Ta4Ni (Fmmm)

This crystal was built from Nb4Ni (Fmmm; itself a constructed crystal) by replacing Nb by Ta.

We optimised the atoms and lattice with plane-wave r2SCAN in VASP, keeping the symmetry. For comparison we relaxed it with PBEsol (VASP) and SOGGA (VASP).

Computing times, on virtual CPUs of a shared Intel Xeon server
Method | k-points | One run
r2SCAN (VASP) | 15×15×15 | not given
PBEsol (VASP) | 15×15×15 | not given
SOGGA (VASP) | 15×15×15 | not given
PBEsol+DMFT (w2dynamics) | 12×12×12 | 9.7 min on 8 CPUs
One run is the wall time to compute the 5-atom cell from scratch, at fixed geometry with those k-points, plus any analysis of its bands, orbitals and charges, which differs between methods. DMFT's k-points and times are for primitive cells, which can have fewer atoms, and one run covers its bands and all the iterations of its loop.

The properties listed below are for a state with no moment on Ni. SOGGA is a GGA for solids, which keeps the gradient expansion to second order. The density of states is a broadened average over interpolated bands, and can be 20% or more from the value at the Fermi level itself.

The crystal is orthorhombic (Fmmm). Its primitive cell in fractional coordinates:
a, b, c = 2.81, 2.81, 10.937 Å; α, β, γ = 95.67°, 84.33°, 76.62°
Ni 0 0 0
Ta 0.8053 0.1947 0.3895
Ta 0.1947 0.8053 0.6105
Ta 0.5878 0.4122 0.8244
Ta 0.4122 0.5878 0.1756

Property | Method and value
Formation energy (eV/atom) | r2SCAN gives −0.027, PBEsol gives −0.040, SOGGA gives −0.036
Volume per atom (Å³) | r2SCAN gives 16.58, PBEsol gives 16.23, SOGGA gives 16.16
Density of states at E_F (states/eV per atom) | r2SCAN gives 1.06, PBEsol gives 1.12, SOGGA gives 1.11

It has no band gap in r2SCAN, and the states at the Fermi level are mainly Ta d. The machine-learned potential SevenNet-0 has no result, as it relaxes the crystal to another structure. Dynamical mean-field theory (PBEsol+DMFT in w2dynamics; U = 8.5 eV and J = 0.93 eV on Ni d) describes the paramagnet at 600 K. Such results depend on U and J. The paramagnet is a Fermi liquid. It has a mass enhancement of 1.0 and no large unscreened d moment.